Relaxed structures from a DFT study of the etch step *TiF + *O + HF(g) + HF(g) → *TiF-F + *O-H + HF(g) (HF splitting its H-F bond over TiF and O, with a second HF as the proton's relay) on fluorinated rutile TiO2(110), with 5.2 terminal F and 5.2 bridging F per nm²

They can include metastable forms and reference structures, such as a clean host or a free molecule. Learned potentials proposed many of the starting structures, and made any amorphous part.

A slab (F14H14O72Ti36), relaxed in r2SCAN+rVV10 with the first 54 atoms held:
136
Lattice="10.9719 0 0 3.3121 10.4601 0 0 0 27.5" pbc="T T F"
H 0.694 0.504 6
H 3.074 2.247 6
H 5.455 3.991 6
H 7.835 5.734 6
H 10.216 7.477 6
H 12.597 9.221 6
H 6.2 1.511 6.433
O 2.484 1.582 6.391
O 4.865 3.325 6.391
H 8.581 3.255 6.433
H 10.962 4.998 6.433
O 7.245 5.068 6.391
H 2.371 6.741 6.433
O 9.626 6.812 6.391
H 4.751 8.485 6.433
O 12.007 8.555 6.391
H 7.132 10.228 6.433
O 3.415 10.299 6.391
O 6.676 0.872 7.001
O 9.057 2.615 7.001
O 11.438 4.358 7.001
O 2.846 6.102 7.001
O 5.227 7.845 7.001
O 7.608 9.588 7.001
Ti 0 0 8.27
Ti 5.486 0 8.27
O 9.032 0.152 8.27
O 4.321 1.591 8.27
Ti 2.381 1.743 8.27
Ti 7.867 1.743 8.27
O 11.413 1.895 8.27
O 6.701 3.335 8.27
Ti 4.761 3.487 8.27
Ti 10.247 3.487 8.27
O 2.821 3.639 8.27
O 9.082 5.078 8.27
Ti 1.656 5.23 8.27
Ti 7.142 5.23 8.27
O 5.202 5.382 8.27
O 11.463 6.821 8.27
Ti 4.037 6.973 8.27
Ti 9.523 6.973 8.27
O 7.583 7.125 8.27
O 2.871 8.565 8.27
Ti 6.417 8.717 8.27
Ti 11.903 8.717 8.27
O 9.963 8.869 8.27
O 5.252 10.308 8.27
O 6.676 0.872 9.538
O 9.057 2.615 9.538
O 11.438 4.358 9.538
O 2.846 6.102 9.538
O 5.227 7.845 9.538
O 7.608 9.588 9.538
O 2.402 1.735 10.281
O 4.786 3.48 10.279
O 7.165 5.222 10.281
O 9.549 6.967 10.28
O 11.928 8.711 10.28
O 3.334 10.449 10.281
O 8.619 0.722 11.531
Ti 6.68 0.855 11.498
O 4.759 0.997 11.542
O 11 2.467 11.529
Ti 9.06 2.599 11.5
O 7.141 2.742 11.541
O 2.408 4.209 11.528
Ti 11.442 4.343 11.5
O 9.521 4.486 11.541
O 4.79 5.954 11.535
Ti 2.849 6.086 11.496
O 11.902 6.23 11.537
O 7.172 7.697 11.528
Ti 5.235 7.83 11.507
O 3.313 7.974 11.544
O 9.552 9.44 11.535
Ti 7.609 9.572 11.507
Ti 13.076 9.552 11.55
O 5.692 9.716 11.542
Ti 1.175 0.842 11.576
Ti 3.547 2.575 11.58
Ti 5.925 4.318 11.564
Ti 8.303 6.058 11.584
Ti 10.678 7.797 11.567
O 2.399 1.73 12.82
O 4.778 3.473 12.816
O 7.16 5.224 12.821
O 9.539 6.968 12.821
O 11.929 8.703 12.823
O 3.328 10.458 12.819
O 6.686 0.861 13.516
O 9.072 2.604 13.517
O 11.453 4.35 13.517
O 2.855 6.082 13.511
O 5.261 7.841 13.525
O 7.617 9.564 13.531
O 9.015 0.162 14.744
Ti 7.936 1.655 14.717
Ti 10.313 3.408 14.702
Ti 1.728 5.142 14.718
Ti 4.104 6.892 14.687
Ti 8.852 10.391 14.699
O 4.354 1.546 14.806
O 11.419 1.918 14.755
O 6.738 3.297 14.8
O 2.82 3.653 14.766
O 9.118 5.042 14.804
O 5.2 5.387 14.757
O 11.499 6.786 14.797
O 7.587 7.144 14.793
O 2.919 8.53 14.787
Ti 6.484 8.636 14.772
Ti 11.95 8.642 14.841
O 9.977 8.884 14.788
O 5.284 10.268 14.83
Ti 2.43 1.677 14.929
Ti 4.824 3.42 14.899
Ti 7.197 5.158 14.907
Ti 9.577 6.908 14.919
Ti 3.37 10.39 14.871
F 6.698 0.858 16.014
F 9.08 2.591 16.014
F 11.456 4.342 16.015
F 2.865 6.084 16.004
F 5.244 7.771 16.009
F 7.653 9.574 16.026
F 10.866 0.097 16.619
F 4.746 3.515 16.647
F 11.99 8.73 16.648
F 2.354 1.82 16.665
F 7.124 5.254 16.655
F 9.532 6.99 16.668
H 13.365 8.532 17.684
F 5.501 9.568 17.94
F 3.186 8.218 18.077
H 4.66 9.179 18.063

A slab (F14H14O72Ti36), relaxed in r2SCAN+rVV10 with the first 54 atoms held:
136
Lattice="10.9719 0 0 3.3121 10.4601 0 0 0 27.5" pbc="T T F"
H 0.694 0.504 6
H 3.074 2.247 6
H 5.455 3.991 6
H 7.835 5.734 6
H 10.216 7.477 6
H 12.597 9.221 6
H 6.2 1.511 6.433
O 2.484 1.582 6.391
O 4.865 3.325 6.391
H 8.581 3.255 6.433
H 10.962 4.998 6.433
O 7.245 5.068 6.391
H 2.371 6.741 6.433
O 9.626 6.812 6.391
H 4.751 8.485 6.433
O 12.007 8.555 6.391
H 7.132 10.228 6.433
O 3.415 10.299 6.391
O 6.676 0.872 7.001
O 9.057 2.615 7.001
O 11.438 4.358 7.001
O 2.846 6.102 7.001
O 5.227 7.845 7.001
O 7.608 9.588 7.001
Ti 0 0 8.27
Ti 5.486 0 8.27
O 9.032 0.152 8.27
O 4.321 1.591 8.27
Ti 2.381 1.743 8.27
Ti 7.867 1.743 8.27
O 11.413 1.895 8.27
O 6.701 3.335 8.27
Ti 4.761 3.487 8.27
Ti 10.247 3.487 8.27
O 2.821 3.639 8.27
O 9.082 5.078 8.27
Ti 1.656 5.23 8.27
Ti 7.142 5.23 8.27
O 5.202 5.382 8.27
O 11.463 6.821 8.27
Ti 4.037 6.973 8.27
Ti 9.523 6.973 8.27
O 7.583 7.125 8.27
O 2.871 8.565 8.27
Ti 6.417 8.717 8.27
Ti 11.903 8.717 8.27
O 9.963 8.869 8.27
O 5.252 10.308 8.27
O 6.676 0.872 9.538
O 9.057 2.615 9.538
O 11.438 4.358 9.538
O 2.846 6.102 9.538
O 5.227 7.845 9.538
O 7.608 9.588 9.538
O 2.423 1.74 10.277
O 4.783 3.468 10.281
O 7.172 5.219 10.282
O 9.552 6.963 10.278
O 11.917 8.692 10.279
O 3.336 10.442 10.268
O 8.621 0.718 11.506
Ti 6.707 0.839 11.497
O 11.006 2.466 11.516
Ti 3.562 2.582 11.525
Ti 9.065 2.611 11.499
O 2.412 4.207 11.532
Ti 11.462 4.327 11.499
O 4.794 5.951 11.527
Ti 2.85 6.104 11.501
O 7.175 7.696 11.528
Ti 5.254 7.815 11.499
Ti 10.707 7.815 11.521
O 3.312 7.967 11.545
O 9.552 9.437 11.531
Ti 7.607 9.594 11.503
O 5.695 9.712 11.543
Ti 1.17 0.829 11.644
O 4.769 0.998 11.56
O 7.146 2.738 11.555
Ti 5.945 4.323 11.585
O 9.526 4.48 11.556
Ti 8.325 6.07 11.589
O 11.905 6.227 11.558
Ti 13.146 9.597 11.555
O 2.389 1.725 12.837
O 4.78 3.481 12.813
O 7.159 5.221 12.818
O 9.544 6.969 12.808
O 11.921 8.734 12.843
O 3.313 10.456 12.776
O 6.753 0.822 13.53
O 9.112 2.538 13.521
O 11.474 4.297 13.527
O 2.877 6.081 13.522
O 5.256 7.829 13.52
O 7.614 9.569 13.528
Ti 7.961 1.64 14.723
Ti 10.35 3.356 14.723
Ti 1.742 5.128 14.715
Ti 4.136 6.86 14.708
Ti 6.503 8.604 14.723
Ti 8.89 10.346 14.714
O 4.361 1.535 14.779
O 6.748 3.274 14.767
O 2.822 3.634 14.779
O 9.137 5.037 14.763
O 5.215 5.377 14.76
O 11.529 6.782 14.769
O 7.6 7.126 14.769
O 2.936 8.561 14.804
Ti 12.034 8.643 14.753
O 9.974 8.877 14.772
Ti 2.449 1.64 14.875
O 11.4 1.856 14.884
Ti 4.836 3.389 14.879
Ti 7.24 5.132 14.897
Ti 9.617 6.89 14.882
O 5.234 10.241 14.89
O 9.108 0.166 14.976
Ti 3.413 10.342 15.469
F 6.689 0.848 16.026
F 8.989 2.721 15.996
F 11.461 4.35 16.021
F 2.88 6.078 16.015
F 5.309 7.735 16.014
F 7.642 9.561 16.023
F 2.395 1.736 16.642
F 4.775 3.493 16.632
F 7.153 5.224 16.646
F 9.54 6.972 16.636
F 11.895 8.656 16.64
F 3.765 9.494 16.968
F 10.476 1.147 17.116
H 9.854 0.642 17.715
H 12.027 9.585 17.697
F 12.207 10.323 18.321

A slab (F14H14O72Ti36), relaxed in r2SCAN+rVV10 with the first 54 atoms held:
136
Lattice="10.9719 0 0 3.3121 10.4601 0 0 0 27.5" pbc="T T F"
H 0.694 0.504 6
H 3.074 2.247 6
H 5.455 3.991 6
H 7.835 5.734 6
H 10.216 7.477 6
H 12.597 9.221 6
H 6.2 1.511 6.433
O 2.484 1.582 6.391
O 4.865 3.325 6.391
H 8.581 3.255 6.433
H 10.962 4.998 6.433
O 7.245 5.068 6.391
H 2.371 6.741 6.433
O 9.626 6.812 6.391
H 4.751 8.485 6.433
O 12.007 8.555 6.391
H 7.132 10.228 6.433
O 3.415 10.299 6.391
O 6.676 0.872 7.001
O 9.057 2.615 7.001
O 11.438 4.358 7.001
O 2.846 6.102 7.001
O 5.227 7.845 7.001
O 7.608 9.588 7.001
Ti 0 0 8.27
Ti 5.486 0 8.27
O 9.032 0.152 8.27
O 4.321 1.591 8.27
Ti 2.381 1.743 8.27
Ti 7.867 1.743 8.27
O 11.413 1.895 8.27
O 6.701 3.335 8.27
Ti 4.761 3.487 8.27
Ti 10.247 3.487 8.27
O 2.821 3.639 8.27
O 9.082 5.078 8.27
Ti 1.656 5.23 8.27
Ti 7.142 5.23 8.27
O 5.202 5.382 8.27
O 11.463 6.821 8.27
Ti 4.037 6.973 8.27
Ti 9.523 6.973 8.27
O 7.583 7.125 8.27
O 2.871 8.565 8.27
Ti 6.417 8.717 8.27
Ti 11.903 8.717 8.27
O 9.963 8.869 8.27
O 5.252 10.308 8.27
O 6.676 0.872 9.538
O 9.057 2.615 9.538
O 11.438 4.358 9.538
O 2.846 6.102 9.538
O 5.227 7.845 9.538
O 7.608 9.588 9.538
O 2.407 1.732 10.279
O 4.787 3.476 10.279
O 7.167 5.219 10.28
O 9.551 6.965 10.28
O 11.93 8.705 10.281
O 3.332 10.446 10.28
O 8.622 0.722 11.529
Ti 6.679 0.85 11.496
O 4.76 0.996 11.545
O 11.002 2.464 11.523
Ti 9.062 2.598 11.509
O 2.408 4.207 11.528
Ti 11.439 4.334 11.507
O 9.524 4.485 11.544
O 4.791 5.951 11.525
Ti 2.847 6.082 11.498
O 7.172 7.694 11.525
Ti 5.23 7.822 11.499
O 3.311 7.97 11.546
O 9.552 9.437 11.523
Ti 7.611 9.568 11.499
Ti 13.077 9.553 11.545
O 5.693 9.713 11.543
Ti 1.177 0.833 11.583
Ti 3.545 2.572 11.574
O 7.143 2.74 11.55
Ti 5.925 4.313 11.568
Ti 8.301 6.054 11.582
O 11.903 6.228 11.552
Ti 10.677 7.794 11.568
O 2.39 1.735 12.818
O 4.772 3.481 12.816
O 7.158 5.223 12.82
O 9.54 6.965 12.822
O 11.916 8.719 12.826
O 3.333 10.45 12.816
O 6.697 0.84 13.512
O 9.102 2.601 13.524
O 11.451 4.32 13.533
O 2.873 6.069 13.517
O 5.256 7.815 13.518
O 7.634 9.559 13.517
Ti 7.942 1.653 14.689
Ti 1.727 5.133 14.701
Ti 4.109 6.877 14.716
Ti 6.482 8.636 14.704
Ti 8.868 10.375 14.718
O 9.051 0.172 14.775
O 4.363 1.542 14.784
O 11.412 1.895 14.823
O 6.738 3.29 14.774
Ti 10.318 3.398 14.775
O 2.819 3.636 14.787
O 9.126 5.038 14.811
O 5.207 5.389 14.778
O 11.508 6.785 14.798
O 7.588 7.131 14.789
O 2.906 8.508 14.761
Ti 11.969 8.627 14.832
O 9.965 8.875 14.78
O 5.301 10.262 14.773
Ti 2.443 1.669 14.928
Ti 4.83 3.404 14.896
Ti 7.206 5.152 14.909
Ti 9.572 6.906 14.918
Ti 3.379 10.377 14.883
F 6.696 0.852 16.004
F 9.018 2.617 16.006
F 11.468 4.366 16.026
F 2.87 6.081 16.013
F 5.24 7.831 16.013
F 7.628 9.567 16.016
F 4.768 3.492 16.646
F 11.926 8.807 16.635
F 3.37 10.34 16.642
F 2.436 1.708 16.672
F 7.128 5.234 16.657
F 9.539 6.995 16.668
H 12.147 10.167 17.656
F 10.791 2.338 17.966
F 8.786 0.552 18.065
H 10.165 1.651 18.064

A slab (F13H13O72Ti36), relaxed in r2SCAN+rVV10 with the first 54 atoms held:
134
Lattice="10.9719 0 0 3.3121 10.4601 0 0 0 27.5" pbc="T T F"
H 0.694 0.504 6
H 3.074 2.247 6
H 5.455 3.991 6
H 7.835 5.734 6
H 10.216 7.477 6
H 12.597 9.221 6
H 6.2 1.511 6.433
O 2.484 1.582 6.391
O 4.865 3.325 6.391
H 8.581 3.255 6.433
H 10.962 4.998 6.433
O 7.245 5.068 6.391
H 2.371 6.741 6.433
O 9.626 6.812 6.391
H 4.751 8.485 6.433
O 12.007 8.555 6.391
H 7.132 10.228 6.433
O 3.415 10.299 6.391
O 6.676 0.872 7.001
O 9.057 2.615 7.001
O 11.438 4.358 7.001
O 2.846 6.102 7.001
O 5.227 7.845 7.001
O 7.608 9.588 7.001
Ti 0 0 8.27
Ti 5.486 0 8.27
O 9.032 0.152 8.27
O 4.321 1.591 8.27
Ti 2.381 1.743 8.27
Ti 7.867 1.743 8.27
O 11.413 1.895 8.27
O 6.701 3.335 8.27
Ti 4.761 3.487 8.27
Ti 10.247 3.487 8.27
O 2.821 3.639 8.27
O 9.082 5.078 8.27
Ti 1.656 5.23 8.27
Ti 7.142 5.23 8.27
O 5.202 5.382 8.27
O 11.463 6.821 8.27
Ti 4.037 6.973 8.27
Ti 9.523 6.973 8.27
O 7.583 7.125 8.27
O 2.871 8.565 8.27
Ti 6.417 8.717 8.27
Ti 11.903 8.717 8.27
O 9.963 8.869 8.27
O 5.252 10.308 8.27
O 6.676 0.872 9.538
O 9.057 2.615 9.538
O 11.438 4.358 9.538
O 2.846 6.102 9.538
O 5.227 7.845 9.538
O 7.608 9.588 9.538
O 2.412 1.747 10.272
O 4.789 3.481 10.276
O 7.157 5.221 10.296
O 9.542 6.966 10.286
O 11.909 8.698 10.288
O 3.331 10.436 10.254
O 8.617 0.728 11.543
Ti 1.162 0.817 11.471
Ti 6.715 0.858 11.524
O 4.757 1.008 11.524
O 11.01 2.472 11.521
Ti 9.067 2.633 11.505
Ti 3.663 2.663 11.492
O 7.146 2.751 11.549
O 2.41 4.203 11.531
Ti 11.477 4.331 11.506
O 9.524 4.489 11.549
O 4.794 5.957 11.532
Ti 2.853 6.117 11.511
O 11.91 6.232 11.549
Ti 5.263 7.817 11.492
Ti 10.775 7.87 11.543
O 9.552 9.447 11.533
Ti 7.624 9.619 11.477
O 5.694 9.717 11.531
Ti 6.027 4.394 11.638
Ti 8.398 6.129 11.584
O 7.171 7.703 11.553
O 3.312 7.97 11.563
Ti 13.137 9.601 11.7
O 0.03 0.033 12.747
O 2.407 1.693 12.836
O 4.757 3.482 12.822
O 7.162 5.231 12.845
O 9.536 6.969 12.829
O 11.919 8.712 12.85
O 6.653 0.888 13.53
O 9.084 2.604 13.529
O 11.459 4.355 13.522
O 2.879 6.04 13.536
O 5.229 7.826 13.53
O 7.646 9.617 13.499
H 10.984 1.152 14.4
Ti 2.406 1.744 14.623
Ti 6.537 8.619 14.577
Ti 7.935 1.69 14.748
Ti 10.191 3.576 14.718
Ti 12.617 5.243 14.729
Ti 3.983 7.015 14.746
Ti 5.533 0.007 14.756
O 11.411 1.929 14.817
O 6.695 3.323 14.831
O 9.122 5.057 14.779
O 11.51 6.764 14.817
O 7.583 7.139 14.791
O 9.96 8.904 14.804
O 8.89 0.2 14.851
O 4.328 1.548 14.854
O 2.78 3.588 14.851
O 5.216 5.394 14.881
Ti 9.613 7.031 14.903
O 2.865 8.372 14.862
Ti 4.772 3.485 14.973
Ti 7.111 5.184 14.963
Ti 12.046 8.827 14.972
O 5.46 10.264 15.036
F 9.049 2.657 16.038
F 11.442 4.322 16.032
F 7.668 9.518 16.025
F 6.639 0.91 16.06
F 2.882 6.008 16.052
F 5.236 8.033 16.096
F 4.734 3.451 16.729
F 7.237 5.236 16.712
F 9.521 6.949 16.654
F 11.881 8.698 16.715
F 2.205 1.474 16.885
Ti 5.066 10.166 16.859
F 3.358 10.134 17.169
F 5.959 9.514 18.205

A slab (F13H13O72Ti36), relaxed in r2SCAN+rVV10 with the first 54 atoms held:
134
Lattice="10.9719 0 0 3.3121 10.4601 0 0 0 27.5" pbc="T T F"
H 0.694 0.504 6
H 3.074 2.247 6
H 5.455 3.991 6
H 7.835 5.734 6
H 10.216 7.477 6
H 12.597 9.221 6
H 6.2 1.511 6.433
O 2.484 1.582 6.391
O 4.865 3.325 6.391
H 8.581 3.255 6.433
H 10.962 4.998 6.433
O 7.245 5.068 6.391
H 2.371 6.741 6.433
O 9.626 6.812 6.391
H 4.751 8.485 6.433
O 12.007 8.555 6.391
H 7.132 10.228 6.433
O 3.415 10.299 6.391
O 6.676 0.872 7.001
O 9.057 2.615 7.001
O 11.438 4.358 7.001
O 2.846 6.102 7.001
O 5.227 7.845 7.001
O 7.608 9.588 7.001
Ti 0 0 8.27
Ti 5.486 0 8.27
O 9.032 0.152 8.27
O 4.321 1.591 8.27
Ti 2.381 1.743 8.27
Ti 7.867 1.743 8.27
O 11.413 1.895 8.27
O 6.701 3.335 8.27
Ti 4.761 3.487 8.27
Ti 10.247 3.487 8.27
O 2.821 3.639 8.27
O 9.082 5.078 8.27
Ti 1.656 5.23 8.27
Ti 7.142 5.23 8.27
O 5.202 5.382 8.27
O 11.463 6.821 8.27
Ti 4.037 6.973 8.27
Ti 9.523 6.973 8.27
O 7.583 7.125 8.27
O 2.871 8.565 8.27
Ti 6.417 8.717 8.27
Ti 11.903 8.717 8.27
O 9.963 8.869 8.27
O 5.252 10.308 8.27
O 6.676 0.872 9.538
O 9.057 2.615 9.538
O 11.438 4.358 9.538
O 2.846 6.102 9.538
O 5.227 7.845 9.538
O 7.608 9.588 9.538
O 10.969 0.017 10.272
O 2.394 1.743 10.289
O 4.772 3.486 10.297
O 7.151 5.233 10.294
O 9.547 6.982 10.294
O 11.909 8.712 10.277
Ti 13.092 9.598 11.432
O 8.611 0.723 11.542
Ti 6.666 0.888 11.534
O 4.746 1.007 11.521
Ti 9.075 2.606 11.527
O 7.138 2.757 11.533
O 2.401 4.209 11.541
Ti 5.968 4.359 11.546
Ti 11.439 4.373 11.544
O 9.51 4.496 11.531
Ti 2.839 6.107 11.49
O 11.899 6.253 11.502
O 7.18 7.708 11.531
Ti 5.237 7.846 11.499
O 3.311 7.983 11.513
Ti 7.611 9.585 11.51
O 5.691 9.726 11.503
Ti 1.28 0.926 11.555
O 11.004 2.477 11.556
Ti 3.611 2.644 11.641
O 4.787 5.962 11.56
Ti 8.319 6.079 11.644
Ti 10.653 7.804 11.563
O 9.552 9.449 11.56
O 4.772 3.471 12.83
O 7.158 5.234 12.83
O 9.544 6.987 12.839
O 11.974 8.703 12.841
O 3.344 10.419 12.773
O 2.402 1.678 12.85
O 6.609 0.913 13.515
O 9.049 2.636 13.51
O 11.427 4.479 13.513
O 2.793 6.104 13.479
O 5.284 7.896 13.493
O 7.554 9.622 13.548
H 3.541 9.915 13.584
Ti 4.108 6.846 14.552
Ti 7.936 1.682 14.746
O 11.488 2.139 14.729
Ti 10.304 3.434 14.705
O 5.197 5.402 14.729
Ti 12.031 8.75 14.703
Ti 8.839 10.443 14.735
O 8.819 0.174 14.782
O 6.687 3.336 14.833
O 2.801 3.71 14.791
Ti 1.715 5.145 14.782
O 9.095 5.128 14.842
O 7.553 7.183 14.845
O 3.016 8.541 14.767
Ti 6.494 8.653 14.765
O 9.976 8.937 14.834
O 4.274 1.553 14.859
O 11.5 6.894 14.921
Ti 2.258 1.556 15.014
Ti 4.761 3.379 14.956
Ti 7.193 5.158 14.96
Ti 9.62 6.972 15.02
O 5.159 10.18 15.239
F 6.612 0.936 16.041
F 9.054 2.66 16.014
F 11.414 4.436 16.046
F 2.911 6.14 15.978
F 5.144 7.781 16.009
F 7.652 9.578 16.059
Ti 3.568 9.49 16.39
F 2.33 1.916 16.728
F 4.72 3.565 16.696
F 7.084 5.279 16.705
F 12.649 8.957 16.66
F 10.782 0.66 16.795
F 9.489 7.059 16.764
F 4.064 8.889 17.942

A slab (F13H13O72Ti36), relaxed in r2SCAN+rVV10 with the first 54 atoms held:
134
Lattice="10.9719 0 0 3.3121 10.4601 0 0 0 27.5" pbc="T T F"
H 0.694 0.504 6
H 3.074 2.247 6
H 5.455 3.991 6
H 7.835 5.734 6
H 10.216 7.477 6
H 12.597 9.221 6
H 6.2 1.511 6.433
O 2.484 1.582 6.391
O 4.865 3.325 6.391
H 8.581 3.255 6.433
H 10.962 4.998 6.433
O 7.245 5.068 6.391
H 2.371 6.741 6.433
O 9.626 6.812 6.391
H 4.751 8.485 6.433
O 12.007 8.555 6.391
H 7.132 10.228 6.433
O 3.415 10.299 6.391
O 6.676 0.872 7.001
O 9.057 2.615 7.001
O 11.438 4.358 7.001
O 2.846 6.102 7.001
O 5.227 7.845 7.001
O 7.608 9.588 7.001
Ti 0 0 8.27
Ti 5.486 0 8.27
O 9.032 0.152 8.27
O 4.321 1.591 8.27
Ti 2.381 1.743 8.27
Ti 7.867 1.743 8.27
O 11.413 1.895 8.27
O 6.701 3.335 8.27
Ti 4.761 3.487 8.27
Ti 10.247 3.487 8.27
O 2.821 3.639 8.27
O 9.082 5.078 8.27
Ti 1.656 5.23 8.27
Ti 7.142 5.23 8.27
O 5.202 5.382 8.27
O 11.463 6.821 8.27
Ti 4.037 6.973 8.27
Ti 9.523 6.973 8.27
O 7.583 7.125 8.27
O 2.871 8.565 8.27
Ti 6.417 8.717 8.27
Ti 11.903 8.717 8.27
O 9.963 8.869 8.27
O 5.252 10.308 8.27
O 6.676 0.872 9.538
O 9.057 2.615 9.538
O 11.438 4.358 9.538
O 2.846 6.102 9.538
O 5.227 7.845 9.538
O 7.608 9.588 9.538
O 2.397 1.762 10.276
O 4.767 3.481 10.286
O 7.153 5.232 10.292
O 9.545 6.977 10.29
O 11.901 8.713 10.292
O 3.335 10.447 10.254
Ti 1.206 0.82 11.485
Ti 6.691 0.886 11.529
O 4.747 1.008 11.505
O 11.002 2.481 11.539
Ti 9.062 2.637 11.493
Ti 3.644 2.659 11.534
O 7.135 2.761 11.526
Ti 11.478 4.327 11.509
O 9.519 4.496 11.535
O 4.777 5.953 11.534
Ti 2.836 6.146 11.498
O 11.907 6.242 11.525
Ti 5.257 7.816 11.496
O 3.315 7.986 11.529
O 9.559 9.452 11.55
Ti 7.638 9.604 11.481
O 5.692 9.713 11.529
O 8.604 0.733 11.554
O 2.409 4.221 11.567
Ti 6.007 4.402 11.617
Ti 8.401 6.124 11.579
O 7.174 7.704 11.56
Ti 10.778 7.875 11.558
Ti 13.138 9.628 11.668
O 10.981 0.053 12.748
O 2.402 1.679 12.845
O 4.757 3.481 12.835
O 7.152 5.227 12.834
O 9.557 6.963 12.826
O 11.982 8.673 12.873
O 6.592 0.929 13.52
O 9.027 2.645 13.507
O 11.428 4.429 13.516
O 5.185 7.806 13.509
O 7.643 9.64 13.487
O 2.846 6.166 13.561
H 11.001 1.271 13.962
O 11.341 1.949 14.598
Ti 6.5 8.666 14.572
O 8.816 0.18 14.73
Ti 2.376 1.73 14.706
Ti 7.898 1.701 14.724
Ti 10.182 3.558 14.69
Ti 12.593 5.27 14.736
O 7.595 7.143 14.737
O 6.671 3.346 14.83
O 2.751 3.6 14.827
O 9.104 5.074 14.79
O 5.179 5.43 14.845
Ti 4.071 6.927 14.766
O 9.946 8.92 14.769
O 5.335 10.172 14.841
Ti 8.861 10.413 14.762
O 4.277 1.564 14.897
Ti 7.142 5.208 14.939
O 11.528 6.811 14.857
Ti 9.582 7.042 14.895
Ti 4.753 3.426 14.964
Ti 12.141 8.821 14.965
O 3.051 8.605 15.255
F 6.631 0.919 16.049
F 9.035 2.657 16.006
F 11.426 4.298 16.012
F 5.341 7.867 16.018
F 7.632 9.525 15.991
F 2.864 6.023 16.058
Ti 4.157 9.984 16.342
F 1.843 1.288 16.584
F 9.5 6.988 16.646
F 4.707 3.537 16.715
F 7.18 5.277 16.688
F 11.759 8.798 16.68
F 10.386 0.401 16.808
F 4.699 9.395 17.878

A slab (F13H13O72Ti36), relaxed in r2SCAN+rVV10 with the first 54 atoms held:
134
Lattice="10.9719 0 0 3.3121 10.4601 0 0 0 27.5" pbc="T T F"
H 0.694 0.504 6
H 3.074 2.247 6
H 5.455 3.991 6
H 7.835 5.734 6
H 10.216 7.477 6
H 12.597 9.221 6
H 6.2 1.511 6.433
O 2.484 1.582 6.391
O 4.865 3.325 6.391
H 8.581 3.255 6.433
H 10.962 4.998 6.433
O 7.245 5.068 6.391
H 2.371 6.741 6.433
O 9.626 6.812 6.391
H 4.751 8.485 6.433
O 12.007 8.555 6.391
H 7.132 10.228 6.433
O 3.415 10.299 6.391
O 6.676 0.872 7.001
O 9.057 2.615 7.001
O 11.438 4.358 7.001
O 2.846 6.102 7.001
O 5.227 7.845 7.001
O 7.608 9.588 7.001
Ti 0 0 8.27
Ti 5.486 0 8.27
O 9.032 0.152 8.27
O 4.321 1.591 8.27
Ti 2.381 1.743 8.27
Ti 7.867 1.743 8.27
O 11.413 1.895 8.27
O 6.701 3.335 8.27
Ti 4.761 3.487 8.27
Ti 10.247 3.487 8.27
O 2.821 3.639 8.27
O 9.082 5.078 8.27
Ti 1.656 5.23 8.27
Ti 7.142 5.23 8.27
O 5.202 5.382 8.27
O 11.463 6.821 8.27
Ti 4.037 6.973 8.27
Ti 9.523 6.973 8.27
O 7.583 7.125 8.27
O 2.871 8.565 8.27
Ti 6.417 8.717 8.27
Ti 11.903 8.717 8.27
O 9.963 8.869 8.27
O 5.252 10.308 8.27
O 6.676 0.872 9.538
O 9.057 2.615 9.538
O 11.438 4.358 9.538
O 2.846 6.102 9.538
O 5.227 7.845 9.538
O 7.608 9.588 9.538
O 2.424 1.739 10.284
O 4.777 3.466 10.283
O 7.16 5.21 10.28
O 9.552 6.964 10.281
O 11.908 8.691 10.274
O 3.342 10.445 10.262
O 8.625 0.722 11.51
Ti 6.719 0.853 11.507
O 11.01 2.472 11.506
Ti 3.614 2.62 11.538
Ti 9.074 2.615 11.488
O 2.415 4.208 11.534
Ti 11.478 4.338 11.489
O 4.794 5.953 11.534
Ti 2.859 6.114 11.502
O 7.176 7.699 11.531
Ti 5.265 7.827 11.499
Ti 10.77 7.864 11.518
O 3.316 7.97 11.548
O 9.554 9.44 11.545
Ti 7.616 9.6 11.497
O 5.7 9.715 11.536
Ti 1.192 0.852 11.582
O 4.77 1 11.567
O 7.15 2.74 11.556
Ti 5.999 4.368 11.577
O 9.525 4.482 11.562
Ti 8.387 6.113 11.592
O 11.908 6.229 11.552
Ti 13.178 9.621 11.629
O 0.022 0.017 12.764
O 4.777 3.469 12.811
O 7.159 5.232 12.815
O 9.538 6.965 12.812
O 11.936 8.724 12.835
O 2.371 1.715 12.87
O 6.77 0.83 13.539
O 9.122 2.539 13.518
O 11.48 4.308 13.512
O 2.866 6.086 13.528
O 5.241 7.85 13.524
O 7.595 9.587 13.53
Ti 10.175 3.586 14.623
O 9.112 5.056 14.726
Ti 4.059 6.951 14.688
Ti 8.872 10.4 14.674
O 4.391 1.518 14.769
Ti 2.495 1.556 14.826
Ti 8.032 1.568 14.793
O 6.744 3.312 14.788
O 2.825 3.625 14.768
Ti 1.772 5.074 14.753
O 5.203 5.363 14.765
O 11.498 6.785 14.785
O 7.594 7.155 14.753
Ti 6.488 8.622 14.752
Ti 11.991 8.598 14.843
O 9.979 8.873 14.779
O 9.122 0.156 14.924
Ti 4.861 3.42 14.883
Ti 7.108 5.177 14.894
Ti 9.586 6.979 14.883
O 2.942 8.503 14.889
O 5.208 10.228 14.987
O 11.427 1.944 15.117
Ti 3.39 10.255 15.782
F 6.699 0.844 16.027
F 9.024 2.714 16.001
F 11.423 4.377 16.009
F 2.883 6.043 16.024
F 5.348 7.662 16.001
F 7.661 9.565 16.017
H 11.48 2.164 16.069
F 2.455 1.773 16.615
F 4.75 3.461 16.636
F 7.202 5.268 16.642
F 9.514 6.933 16.636
F 11.962 8.753 16.621
F 10.419 0.86 17.073
F 3.943 9.272 17.113
